Relaxed structures from a DFT study of one H2 molecule in amorphous AlN

They can include metastable forms, forms that only their symmetry keeps from distorting, and reference structures, such as a clean host or a free molecule. Many lattices were held, and may come from another functional. Learned potentials proposed many of the starting structures, and made any amorphous part.

A cell of the film with one added H2 (54 Al, 2 H and 54 N atoms), relaxed in r2SCAN+rVV10:
110
Lattice="10.7071 0.0089 -0.0502 0.0083 10.5959 -0.0357 -0.0521 -0.0339 10.4276" pbc="T T T"
Al 9.74 8.954 0.029
Al 1.842 9.566 0.021
N 4.432 5.417 0.125
Al 3.64 7.247 0.064
Al 4.605 9.989 0.195
Al 6.033 1.776 0.359
N 0.106 6.039 0.431
N 5.097 8.252 0.423
Al 6.822 8.682 0.515
N 4.095 1.979 0.55
Al 0.513 4.221 0.762
Al 8.912 6.205 0.756
Al 3.597 3.816 0.859
N 6.697 3.405 1.003
H 0.63 1.278 1.1
Al 8.591 3.277 1.11
N 8.432 8.023 1.151
N 0.538 9.014 1.153
H 10.628 1.453 1.287
N 3.153 10.04 1.329
N 6.474 10.589 1.28
Al 8.467 0.318 1.458
Al 0.904 7.226 1.646
N 2.806 7.114 1.808
Al 4.231 5.943 2.004
Al 3.261 1.13 2.086
N 8.631 4.912 2.054
N 8.966 1.924 2.292
N 3.598 4.357 2.64
Al 6.964 4.404 2.654
Al 3.201 8.706 2.686
N 0.568 3.982 2.766
N 5.861 5.864 2.781
Al 0.607 10.041 2.785
N 10.403 7.025 3.038
Al 8.941 8.25 2.962
N 9.414 10.063 2.989
Al 5.703 10.422 3.07
N 1.566 1.188 3.224
Al 10.686 2.315 3.314
Al 9.958 5.233 3.281
N 4.519 1.235 3.44
N 4.826 8.813 3.645
Al 2.138 4.339 3.809
Al 8.568 0.94 3.859
Al 5.928 7.284 3.911
N 1.676 8.958 3.884
Al 4.906 4.569 4.168
N 6.627 3.547 4.329
N 6.922 0.38 4.444
N 7.673 7.951 4.392
Al 3.016 1.489 4.536
Al 0.805 7.411 4.492
Al 5.802 1.89 4.748
N 9.569 2.041 4.957
N 3.178 3.291 4.991
N 1.631 5.77 4.98
N 9.357 5.088 5.056
N 4.88 6.158 5.272
Al 8.369 3.554 5.397
Al 4.306 9.154 5.429
Al 8.631 6.788 5.514
Al 1.872 9.588 5.629
Al 7.319 9.56 5.591
N 3.308 0.144 5.813
Al 3.123 6.24 6.017
N 10.343 7.489 5.964
Al 0.153 5.609 6.192
N 2.86 8.116 6.273
Al 9.805 0.958 6.473
N 5.81 8.923 6.453
N 5.268 2.087 6.571
Al 5.786 7.024 6.636
Al 3.754 3.272 6.701
N 0.572 10.278 6.668
N 8.569 10.183 6.906
N 7.555 6.602 7.031
Al 10.074 8.925 7.121
N 8.135 3.511 7.282
Al 4.155 0.769 7.372
N 3.153 4.91 7.44
Al 1.299 0.938 7.829
N 10.452 1.941 7.906
N 2.772 2.146 7.907
Al 6.496 2.625 7.867
N 0.273 5.02 7.989
Al 7.396 5.042 7.98
Al 3.189 8.315 8.051
N 4.736 7.171 8.193
Al 9.723 3.564 8.337
Al 5.59 8.852 8.348
Al 1.838 4.038 8.388
N 5.825 4.254 8.533
Al 4.435 5.419 8.623
Al 8.112 7.392 8.661
N 4.122 9.99 8.685
Al 7.854 -0.023 8.758
N 9.89 8.009 8.791
N 6.632 1.316 9.11
N 7.191 8.899 9.145
Al 0.473 6.674 9.169
N 2.109 7.807 9.439
N 1.379 0.544 9.658
Al 10.352 1.395 9.741
N 7.773 5.813 9.695
Al 2.652 1.889 9.769
N 9.127 0.079 10.18
N 9.818 3.184 10.219
N 1.985 3.622 10.232
Al 6.255 4.799 10.298

A cell of the film with one added H2 (54 Al, 2 H and 54 N atoms), relaxed in r2SCAN+rVV10:
110
Lattice="10.6413 0.0324 0.0757 0.0326 10.4312 -0.0131 0.0766 -0.0125 10.5771" pbc="T T T"
Al 8.026 2.435 0.243
N 0.069 7.602 0.163
Al 9.361 9.023 0.222
N 3.686 2.512 0.428
N 0.291 4.584 0.431
Al 3.341 9.024 0.431
Al 9.639 6.078 0.58
N 0.833 1.354 0.933
Al 5.583 2.253 0.906
N 4.949 9.484 0.95
N 6.93 3.657 1.128
N 3.025 5.256 1.359
Al 0.098 3.061 1.499
N 5.953 6.121 1.579
Al 7.14 7.572 1.666
N 9.078 2.222 1.832
Al 1.292 5.248 1.949
Al 0.578 8.173 1.865
Al 3.092 3.37 2.048
N 2.214 9.056 1.993
N 9.712 9.468 2.032
Al 10.103 0.766 2.192
N 8.621 6.324 2.252
Al 1.904 0.407 2.365
Al 7.246 4.984 2.44
N 6.023 1.403 2.528
Al 4.413 5.668 2.521
Al 5.562 10.04 2.492
N 1.295 3.62 2.846
N 3.021 1.611 3.048
Al 7.621 2.29 3.05
N 0.706 6.634 2.998
N 6.93 8.875 2.961
N 4.52 3.905 3.269
Al 4.664 2.026 3.524
H 9.441 4.375 3.525
Al 8.482 9.591 3.5
Al 3.121 8.483 3.554
H 10.17 4.256 3.678
N 0.489 0.738 3.772
Al 9.626 6.778 3.824
N 3.728 6.696 3.934
N 4.472 9.574 3.958
Al 1.709 2.307 4.127
N 7.347 3.956 4.123
N 8.227 0.953 4.316
Al 1.895 6.512 4.477
Al 6.033 8.567 4.525
N 9.347 8.515 4.696
Al 5.594 3.933 4.787
N 1.792 8.369 4.89
Al 0.314 9.429 4.926
Al 9.831 1.325 5.183
N 5.145 1.955 5.311
N 6.491 6.98 5.333
Al 4.416 0.01 5.57
Al 6.845 1.041 5.59
Al 8.546 4.422 5.588
N 9.425 6.072 5.617
Al 4.758 6.526 5.56
Al 8.202 7.495 5.94
N 6.184 9.813 5.855
N 2.087 2.566 5.981
N 9.784 2.971 5.969
N 1.629 5.459 5.966
Al 0.718 3.846 6.408
N 4.714 4.625 6.38
N 10.601 0.183 6.518
Al 3.933 2.73 6.531
Al 2.36 8.472 6.644
N 3.037 10.248 6.791
Al 0.196 6.334 6.888
N 3.743 7.237 6.979
Al 1.558 1.09 7.089
Al 3.063 5.504 7.184
N 7.785 4.221 7.286
N 7.353 1.204 7.385
Al 8.635 2.491 7.48
Al 6.917 9.714 7.498
N 0.782 7.998 7.64
N 8.286 8.383 7.631
Al 6.127 4.897 7.803
Al 9.98 9.318 7.762
N 10.679 4.834 8.033
N 4.342 1.898 8.163
Al 3.903 0.066 8.428
Al 4.648 7.683 8.587
N 5.475 9.425 8.649
Al 6.194 1.983 8.676
Al 9.002 4.557 8.739
N 1.347 2.116 8.815
N 2.852 4.692 8.89
N 5.977 6.442 8.867
Al 7.609 7.326 9.141
Al 1.067 4.01 9.248
N 9.183 2.681 9.31
N 5.845 3.787 9.263
Al 4.071 3.33 9.366
Al 1.308 8.483 9.439
N 10.204 10.007 9.457
Al 10.505 1.342 9.679
N 2.634 10.113 9.712
N 3.129 7.597 9.806
N 8.362 5.762 9.918
N 6.716 1.211 10.29
Al 2.362 1.398 10.292
Al 3.068 5.896 10.278
Al 6.308 9.799 10.328
Al 6.547 5.119 10.478
N 7.671 8.485 10.616

A cell of the film with one added H2 (54 Al, 2 H and 54 N atoms), relaxed in r2SCAN+rVV10:
110
Lattice="10.6413 0.0324 0.0757 0.0326 10.4312 -0.0131 0.0766 -0.0125 10.5771" pbc="T T T"
N 7.587 8.49 0.044
Al 8.03 2.435 0.238
N 0.069 7.613 0.159
Al 9.354 9.029 0.215
N 3.683 2.509 0.435
N 0.306 4.588 0.424
Al 3.317 9.061 0.426
Al 9.662 6.076 0.564
N 0.829 1.369 0.934
Al 5.585 2.233 0.905
N 4.915 9.621 0.914
N 6.934 3.645 1.127
N 3.022 5.231 1.373
Al 0.08 3.075 1.511
H 4.423 7.709 1.548
N 6.001 6.097 1.605
H 3.739 7.373 1.629
Al 7.199 7.54 1.677
N 9.074 2.224 1.833
Al 0.573 8.195 1.86
Al 1.279 5.247 1.971
N 2.191 9.102 1.996
N 9.696 9.472 2.025
Al 3.078 3.374 2.059
Al 10.099 0.769 2.19
N 8.671 6.294 2.256
Al 1.895 0.441 2.377
Al 7.295 4.959 2.443
N 6.025 1.411 2.54
Al 4.431 5.658 2.539
Al 5.566 10.055 2.484
N 1.224 3.641 2.883
N 6.921 8.862 2.943
N 0.734 6.662 2.997
N 3.003 1.651 3.064
Al 7.627 2.286 3.052
N 4.532 3.908 3.28
Al 4.66 2.037 3.528
Al 8.473 9.588 3.496
Al 3.104 8.482 3.552
N 0.482 0.739 3.772
Al 9.656 6.777 3.822
N 4.467 9.57 3.938
N 3.735 6.687 3.967
Al 1.677 2.33 4.141
N 7.384 3.948 4.118
N 8.224 0.943 4.314
Al 1.908 6.509 4.49
Al 6.023 8.552 4.512
N 9.347 8.509 4.687
Al 5.619 3.937 4.788
N 1.792 8.369 4.898
Al 0.315 9.43 4.924
Al 9.826 1.322 5.178
N 5.148 1.952 5.312
N 6.495 6.97 5.328
Al 4.446 10.436 5.543
Al 6.842 1.033 5.585
Al 8.556 4.415 5.583
N 9.443 6.056 5.594
Al 4.762 6.516 5.576
N 6.18 9.802 5.842
Al 8.207 7.484 5.926
N 2.086 2.57 5.988
N 9.787 2.971 5.956
N 1.635 5.459 5.976
Al 0.717 3.851 6.402
N 4.725 4.62 6.387
N 10.599 0.184 6.515
Al 3.937 2.729 6.531
Al 2.363 8.472 6.648
N 3.04 10.249 6.783
Al 0.205 6.333 6.889
N 3.743 7.235 6.99
Al 1.558 1.09 7.09
Al 3.067 5.5 7.191
N 7.788 4.223 7.28
N 7.355 1.197 7.378
Al 8.637 2.488 7.474
Al 6.914 9.702 7.486
N 0.779 8 7.638
N 8.287 8.371 7.623
Al 6.13 4.894 7.809
Al 9.975 9.319 7.759
N 10.677 4.834 8.03
N 4.345 1.897 8.166
Al 3.904 0.066 8.422
Al 4.643 7.677 8.597
N 5.476 9.419 8.643
Al 6.198 1.981 8.673
Al 9.002 4.556 8.736
N 1.346 2.116 8.812
N 2.852 4.688 8.893
N 5.976 6.438 8.875
Al 7.607 7.32 9.141
Al 1.067 4.002 9.242
N 9.186 2.685 9.305
N 5.85 3.782 9.266
Al 4.075 3.329 9.373
Al 1.308 8.486 9.431
N 10.188 10.015 9.451
Al 10.505 1.346 9.679
N 2.612 10.114 9.687
N 3.121 7.598 9.814
N 8.368 5.761 9.92
N 6.735 1.214 10.282
Al 2.36 1.4 10.29
Al 3.032 5.888 10.286
Al 6.316 9.812 10.316
Al 6.556 5.106 10.49

A cell of the film with one added H2 (54 Al, 2 H and 54 N atoms), relaxed in r2SCAN+rVV10:
110
Lattice="10.6413 0.0324 0.0757 0.0326 10.4312 -0.0131 0.0766 -0.0125 10.5771" pbc="T T T"
Al 8.003 2.45 0.218
N 0.043 7.621 0.158
Al 9.334 9.039 0.214
N 3.658 2.529 0.428
N 0.276 4.605 0.418
Al 3.311 9.045 0.429
Al 9.625 6.092 0.56
N 0.809 1.378 0.926
Al 5.563 2.287 0.879
N 4.932 9.504 0.905
N 6.918 3.68 1.103
N 2.976 5.272 1.398
Al 0.054 3.088 1.498
N 5.94 6.133 1.577
Al 7.123 7.582 1.645
N 9.051 2.235 1.804
Al 0.554 8.203 1.855
Al 1.232 5.265 1.981
N 2.184 9.098 1.982
N 9.686 9.487 2.02
Al 3.048 3.404 2.053
Al 10.079 0.784 2.185
N 8.624 6.322 2.242
Al 1.882 0.449 2.363
Al 7.25 4.995 2.424
Al 5.566 10.081 2.433
N 6.008 1.443 2.497
Al 4.398 5.692 2.527
N 1.179 3.656 2.881
N 6.912 8.89 2.93
N 2.972 1.685 3.038
Al 7.608 2.315 3.022
N 0.697 6.684 3.003
N 4.504 3.932 3.263
Al 4.637 2.04 3.497
Al 3.106 8.538 3.526
Al 8.46 9.607 3.491
N 0.47 0.747 3.765
Al 9.615 6.798 3.811
N 3.732 6.749 3.946
N 4.446 9.693 3.863
Al 1.653 2.345 4.127
N 7.352 3.972 4.1
N 8.219 0.978 4.282
Al 1.892 6.548 4.475
Al 5.994 8.585 4.478
N 9.332 8.53 4.685
Al 5.587 3.946 4.769
N 1.804 8.399 4.902
Al 0.306 9.446 4.924
Al 9.812 1.338 5.164
N 5.13 1.982 5.287
N 6.447 7.011 5.342
Al 4.408 0.07 5.527
H 4.213 8.549 5.466
Al 6.846 1.084 5.557
Al 8.522 4.433 5.568
N 9.404 6.075 5.585
Al 4.72 6.512 5.609
N 6.204 9.862 5.784
N 9.757 2.988 5.938
N 1.602 5.471 5.946
Al 8.174 7.508 5.917
N 2.062 2.586 5.979
H 4.616 8.54 6.109
Al 0.684 3.866 6.374
N 4.695 4.621 6.378
N 10.574 0.202 6.509
Al 3.915 2.742 6.516
Al 2.328 8.466 6.678
N 3.015 10.268 6.773
Al 0.172 6.344 6.872
Al 1.536 1.105 7.084
N 3.653 7.146 7.088
Al 3.001 5.452 7.211
N 7.762 4.237 7.269
N 7.332 1.224 7.363
Al 6.89 9.727 7.449
Al 8.619 2.506 7.462
N 0.739 8.009 7.639
N 8.259 8.396 7.608
Al 6.103 4.903 7.8
Al 9.948 9.336 7.752
N 10.657 4.841 8.012
N 4.321 1.907 8.149
Al 3.878 0.073 8.408
Al 4.599 7.649 8.641
N 5.443 9.41 8.601
Al 6.171 1.998 8.654
Al 8.979 4.574 8.721
N 1.322 2.115 8.806
N 2.805 4.672 8.918
N 5.964 6.442 8.877
Al 7.59 7.34 9.121
Al 1.025 3.996 9.237
N 9.168 2.698 9.292
N 5.818 3.792 9.257
Al 4.044 3.333 9.363
Al 1.276 8.495 9.44
N 10.174 10.021 9.449
Al 10.482 1.351 9.675
N 2.609 10.118 9.694
N 8.348 5.78 9.901
N 3.085 7.592 9.851
N 6.693 1.224 10.264
Al 2.339 1.407 10.284
Al 2.967 5.886 10.306
Al 6.288 9.809 10.282
Al 6.524 5.14 10.463
N 7.649 8.497 10.596

A cell of the film with one added H2 (54 Al, 2 H and 54 N atoms), relaxed in r2SCAN+rVV10:
110
Lattice="10.6413 0.0324 0.0757 0.0326 10.4312 -0.0131 0.0766 -0.0125 10.5771" pbc="T T T"
N 7.616 8.467 0.047
Al 8.016 2.418 0.241
N 0.087 7.586 0.177
Al 9.377 9.001 0.226
N 3.689 2.52 0.424
N 0.304 4.573 0.423
Al 3.356 9.003 0.466
Al 9.655 6.059 0.575
N 0.806 1.361 0.921
Al 5.58 2.237 0.913
N 4.976 9.432 0.974
N 6.92 3.638 1.122
N 3.014 5.249 1.383
Al 0.064 3.069 1.515
N 5.973 6.094 1.592
Al 7.155 7.542 1.673
N 9.055 2.217 1.834
Al 0.59 8.168 1.877
Al 3.077 3.38 2.044
Al 1.27 5.243 1.968
N 2.223 9.059 2.023
N 9.72 9.455 2.031
Al 10.077 0.764 2.188
Al 1.87 0.418 2.327
N 8.656 6.272 2.259
Al 7.277 4.947 2.44
N 6.015 1.381 2.535
Al 4.428 5.649 2.53
Al 5.585 10.006 2.512
N 1.215 3.638 2.878
N 2.986 1.657 2.984
N 0.726 6.644 3.012
N 6.959 8.84 2.97
Al 7.618 2.258 3.064
N 4.528 3.886 3.274
Al 4.642 2.003 3.517
Al 8.501 9.563 3.508
Al 3.137 8.459 3.571
N 0.455 0.739 3.742
Al 9.646 6.749 3.823
N 3.741 6.672 3.946
N 4.512 9.524 3.978
Al 1.664 2.319 4.117
N 7.378 3.923 4.119
N 8.222 0.918 4.324
H 2.754 0.473 4.466
Al 1.911 6.487 4.49
Al 6.063 8.527 4.534
N 9.361 8.48 4.702
Al 5.614 3.905 4.781
N 1.814 8.341 4.923
Al 0.322 9.391 4.933
H 2.424 0.165 5.064
Al 9.834 1.295 5.179
N 5.129 1.901 5.306
N 6.512 6.935 5.339
Al 6.839 0.998 5.595
Al 8.56 4.388 5.582
N 9.452 6.027 5.599
Al 4.774 6.492 5.567
Al 4.454 10.369 5.606
Al 8.222 7.454 5.943
N 6.202 9.764 5.878
N 2.092 2.534 5.986
N 9.793 2.943 5.956
N 1.65 5.43 5.976
Al 0.727 3.818 6.404
N 4.733 4.588 6.38
N 10.627 0.154 6.515
Al 3.941 2.696 6.531
Al 2.375 8.419 6.686
Al 0.216 6.3 6.894
N 3.065 10.169 6.902
N 3.768 7.195 6.995
Al 1.58 1.061 7.126
Al 3.083 5.467 7.191
N 7.802 4.201 7.28
N 7.36 1.179 7.387
Al 8.642 2.468 7.476
Al 6.939 9.683 7.517
N 8.309 8.347 7.635
N 0.793 7.96 7.663
Al 6.145 4.873 7.8
Al 10.001 9.287 7.767
N 10.687 4.8 8.03
N 4.349 1.871 8.171
Al 3.927 0.037 8.498
Al 4.664 7.654 8.604
Al 6.201 1.955 8.679
Al 9.012 4.529 8.742
N 5.501 9.393 8.675
N 1.353 2.096 8.82
N 2.862 4.675 8.9
N 5.994 6.413 8.877
Al 7.625 7.298 9.148
Al 1.078 3.988 9.249
N 9.183 2.655 9.312
N 5.863 3.761 9.255
Al 4.088 3.317 9.361
Al 1.323 8.47 9.459
N 10.222 9.986 9.459
Al 10.512 1.325 9.694
N 3.141 7.583 9.824
N 2.649 10.109 9.778
N 8.376 5.737 9.921
N 6.713 1.185 10.298
Al 2.365 1.405 10.305
Al 3.051 5.878 10.294
Al 6.327 9.768 10.349
Al 6.554 5.097 10.478

A cell of the film with one added H2 (54 Al, 2 H and 54 N atoms), relaxed in r2SCAN+rVV10:
110
Lattice="10.48 -0.0149 0.0319 -0.0149 10.6329 0.0614 0.0319 0.0614 10.5229" pbc="T T T"
N 4.51 6.876 0.064
Al 6.403 7.097 0.097
N 7.028 8.835 0.12
N 5.458 4.017 0.167
Al 3.646 0.27 0.321
Al 0.771 0.866 0.329
Al 9.499 5.537 0.592
N 10.176 9.851 0.713
N 7.536 0.82 0.944
N 8.234 4.23 0.877
N 9.221 7.234 1.068
N 3.07 9.322 1.169
Al 2.148 4.25 1.295
Al 8.328 9.628 1.277
Al 9.617 3.194 1.522
Al 4.598 2.983 1.574
N 4.619 1.107 1.714
Al 6.668 4.552 1.702
N 0.38 4.85 1.726
Al 1.294 6.645 1.684
N 6.465 6.344 1.884
Al 4.557 6.595 1.907
N 1.448 0.96 2.083
N 2.905 5.786 2.194
Al 6.463 1.441 2.326
Al 0.661 9.835 2.319
Al 8.073 7.081 2.481
N 2.994 3.203 2.559
N 6.036 3.268 2.743
N 1.124 8.041 2.857
Al 2.968 8.731 2.909
N 7.76 8.91 3.015
Al 3.201 1.272 3.085
N 4.561 7.742 3.349
N 9.698 2.964 3.384
Al 5.973 8.874 3.468
Al 0.468 1.563 3.568
Al 10.29 4.786 3.6
Al 2.813 4.677 3.763
N 7.304 1.001 3.946
N 9.026 6.223 3.879
N 10.21 10.397 3.923
Al 10.28 7.638 4.115
N 2.757 10.078 4.176
Al 8.443 10.177 4.32
Al 8.299 2.476 4.529
Al 5.454 3.505 4.482
N 4.452 1.878 4.626
N 1.213 5.163 4.79
N 4.204 4.874 5.036
Al 4.773 6.692 4.99
N 1.459 1.651 5.149
N 5.632 9.62 5.099
Al 5.879 0.841 5.163
Al 1.116 10.142 5.191
N 7.181 3.839 5.276
Al 7.967 5.583 5.401
Al 3.83 9.454 5.518
Al 1.728 6.829 5.72
N 0.504 8.192 5.653
N 6.515 6.769 5.84
Al 3.151 1.696 5.895
N 3.435 7.642 5.915
N 8.351 9.556 6.144
N 8.99 1.869 6.196
Al 6.766 8.622 6.179
Al 0.273 1.671 6.6
Al 0.469 4.704 6.618
N 9.212 5.339 6.74
N 3.713 0.084 6.932
N 6.389 1.461 6.853
Al 7.636 2.979 6.948
Al 3.623 4.623 6.877
H 6.103 4.186 7.043
Al 9.973 8.968 7.027
Al 7.999 0.511 7.063
N 0.659 10.475 7.122
N 3.576 2.827 7.438
N 1.882 5.825 7.382
N 0.699 3.119 7.721
Al 3.25 7.174 7.696
H 5.938 3.962 7.752
Al 6.09 6.632 7.758
Al 4.852 1.461 7.856
N 6.171 8.528 7.935
N 4.472 5.805 8.038
Al 2.173 10.364 8.198
Al 8.992 6.229 8.338
Al 4.687 9.564 8.305
N 9.433 8.072 8.592
N 3.074 8.724 8.671
Al 2.248 2.772 8.81
N 8.054 3.049 8.784
N 8.035 0.132 8.854
Al 7.802 8.93 8.924
Al 9.879 3.472 9.024
N 7.225 6.078 9.14
Al 1.39 5.688 9.273
N 4.967 0.372 9.399
N 10.114 5.24 9.424
N 2.221 0.998 9.607
Al 7.183 4.285 9.813
Al 4.281 5.218 9.837
Al 8.488 1.543 9.95
N 2.544 4.324 9.962
Al 6.533 10.64 10.236
N 1.431 7.193 10.397
Al 3.071 8.105 10.417
Al 10.291 8.219 10.355
N 10.114 2.3 10.515

A cell of the film with one added H2 (54 Al, 2 H and 54 N atoms), relaxed in r2SCAN+rVV10:
110
Lattice="10.48 -0.0149 0.0319 -0.0149 10.6329 0.0614 0.0319 0.0614 10.5229" pbc="T T T"
N 4.549 6.89 0.101
Al 6.444 7.106 0.143
N 7.078 8.834 0.165
N 5.497 4.084 0.294
Al 3.678 0.269 0.364
Al 0.8 0.869 0.369
Al 9.548 5.54 0.646
N 10.212 9.855 0.757
N 8.273 4.245 0.943
N 7.558 0.823 0.984
N 9.273 7.235 1.122
N 3.089 9.327 1.216
Al 2.189 4.244 1.341
Al 8.366 9.635 1.323
Al 9.654 3.196 1.573
Al 4.642 3.009 1.666
Al 1.333 6.643 1.732
N 4.652 1.126 1.752
Al 6.713 4.569 1.789
N 0.423 4.841 1.776
N 6.509 6.366 1.938
Al 4.597 6.593 1.946
N 1.475 0.972 2.125
N 2.946 5.784 2.232
Al 6.498 1.443 2.377
Al 0.704 9.834 2.361
Al 8.121 7.091 2.53
N 3.027 3.206 2.618
N 6.093 3.27 2.827
N 1.162 8.037 2.905
Al 3.002 8.726 2.954
Al 3.231 1.276 3.127
N 7.798 8.916 3.057
N 9.721 2.967 3.439
N 4.592 7.739 3.39
Al 6.013 8.858 3.512
Al 0.491 1.559 3.615
Al 10.329 4.784 3.652
Al 2.849 4.683 3.81
N 9.065 6.22 3.928
N 7.341 1 3.995
N 10.246 10.392 3.964
Al 10.331 7.624 4.171
N 2.793 10.074 4.22
Al 8.48 10.174 4.364
Al 8.319 2.483 4.584
Al 5.487 3.502 4.562
N 4.482 1.87 4.669
N 1.253 5.17 4.838
Al 4.818 6.683 5.029
N 4.241 4.873 5.074
N 5.668 9.611 5.138
Al 5.908 0.83 5.201
N 1.483 1.637 5.19
Al 1.151 10.144 5.235
N 7.197 3.85 5.376
Al 8.008 5.586 5.461
Al 3.867 9.44 5.56
N 0.555 8.192 5.704
Al 1.779 6.829 5.782
Al 3.176 1.674 5.931
N 6.561 6.774 5.869
N 3.491 7.626 5.967
N 9.018 1.871 6.249
Al 6.804 8.619 6.221
N 8.39 9.551 6.189
Al 0.304 1.668 6.646
Al 0.518 4.706 6.665
N 9.271 5.364 6.787
N 6.416 1.448 6.887
Al 3.691 4.583 6.909
N 3.745 0.062 6.972
Al 7.666 2.974 6.993
Al 8.028 0.504 7.1
Al 10.016 8.967 7.073
N 0.692 10.475 7.17
N 1.944 5.812 7.436
N 3.575 2.798 7.45
Al 3.328 7.132 7.743
N 0.719 3.119 7.765
Al 6.158 6.604 7.784
Al 4.874 1.446 7.904
N 6.213 8.507 7.976
N 4.567 5.732 8.074
Al 2.211 10.346 8.239
Al 4.719 9.532 8.343
Al 9.047 6.239 8.389
N 9.478 8.08 8.642
N 3.106 8.69 8.702
H 5.996 2.646 8.772
Al 2.272 2.765 8.84
N 8.067 3.084 8.832
N 8.056 0.141 8.895
Al 7.841 8.931 8.965
Al 9.907 3.479 9.066
H 5.398 2.845 9.201
N 7.281 6.091 9.192
Al 1.436 5.685 9.321
N 4.982 0.313 9.444
N 10.157 5.241 9.477
N 2.252 0.994 9.646
Al 7.229 4.33 9.892
Al 4.323 5.225 9.897
Al 8.509 1.546 9.995
N 2.592 4.315 10.005
Al 6.555 10.625 10.282
N 1.469 7.189 10.448
Al 10.332 8.221 10.405
Al 3.102 8.109 10.46
N 10.134 2.303 10.555

A cell of the film with one added H2 (54 Al, 2 H and 54 N atoms), relaxed in r2SCAN+rVV10:
110
Lattice="10.48 -0.0149 0.0319 -0.0149 10.6329 0.0614 0.0319 0.0614 10.5229" pbc="T T T"
Al 6.376 7.105 0.067
N 5.431 4.046 0.171
Al 3.607 0.298 0.3
Al 0.723 0.897 0.301
Al 9.465 5.562 0.584
N 10.14 9.869 0.691
N 7.422 0.846 0.883
N 8.207 4.243 0.873
N 9.162 7.273 1.035
N 3.05 9.344 1.145
Al 8.289 9.573 1.222
Al 2.115 4.281 1.281
Al 9.597 3.203 1.535
Al 4.556 3.026 1.572
N 4.561 1.146 1.696
Al 6.64 4.572 1.696
N 0.353 4.895 1.716
Al 1.278 6.676 1.671
H 8.821 1.152 1.835
N 6.438 6.369 1.864
Al 4.531 6.621 1.879
N 1.404 1 2.069
H 9.506 1.163 2.172
N 2.883 5.817 2.174
Al 6.391 1.465 2.307
Al 0.622 9.869 2.311
Al 8.044 7.106 2.475
N 2.951 3.237 2.553
N 5.998 3.296 2.743
N 1.095 8.076 2.837
Al 2.94 8.763 2.886
N 7.727 8.947 2.982
Al 3.161 1.304 3.07
N 4.533 7.77 3.323
N 9.695 3.061 3.436
Al 5.943 8.902 3.439
Al 0.446 1.611 3.584
Al 10.278 4.849 3.603
Al 2.787 4.717 3.747
N 7.288 1.047 3.917
N 9.007 6.276 3.874
N 10.201 10.411 3.942
Al 10.271 7.682 4.119
N 2.734 10.106 4.157
Al 8.421 10.209 4.297
Al 8.274 2.532 4.531
Al 5.424 3.538 4.485
N 4.424 1.905 4.609
N 1.207 5.221 4.781
N 4.181 4.904 5.008
Al 4.759 6.714 4.961
Al 5.855 0.873 5.135
N 5.612 9.655 5.067
N 1.438 1.674 5.151
Al 1.103 10.17 5.192
N 7.129 3.882 5.308
Al 7.949 5.616 5.396
Al 3.812 9.475 5.494
Al 1.727 6.864 5.724
N 0.507 8.225 5.654
N 6.502 6.805 5.799
Al 3.131 1.711 5.882
N 3.438 7.663 5.906
Al 6.74 8.649 6.147
N 8.326 9.579 6.121
N 8.954 1.901 6.194
Al 0.242 1.701 6.594
Al 0.465 4.74 6.6
N 9.214 5.388 6.719
N 6.354 1.485 6.833
Al 3.641 4.619 6.845
N 3.683 0.098 6.91
Al 7.579 3 6.931
Al 7.97 0.533 7.036
Al 9.953 8.996 7.011
N 0.628 10.507 7.119
N 3.556 2.841 7.422
N 1.887 5.846 7.379
N 0.671 3.155 7.702
Al 6.096 6.631 7.712
Al 3.273 7.166 7.683
Al 4.822 1.481 7.84
N 6.14 8.538 7.899
N 4.507 5.767 8.003
Al 2.146 10.378 8.184
Al 8.981 6.256 8.322
Al 4.654 9.575 8.271
N 9.41 8.099 8.571
N 3.051 8.726 8.643
N 7.993 0.15 8.823
Al 2.218 2.797 8.792
N 7.991 3.097 8.753
Al 7.771 8.943 8.883
Al 9.838 3.507 8.996
N 7.212 6.099 9.117
Al 1.369 5.712 9.26
N 4.917 0.383 9.369
N 10.089 5.268 9.415
N 2.185 1.021 9.59
Al 7.138 4.317 9.802
Al 4.263 5.219 9.811
Al 8.418 1.58 9.905
N 2.521 4.344 9.948
Al 6.483 10.64 10.183
Al 10.269 8.239 10.331
N 1.403 7.219 10.385
Al 3.046 8.125 10.394
N 10.058 2.331 10.471
N 4.513 6.948 10.552
N 7.011 8.905 10.594
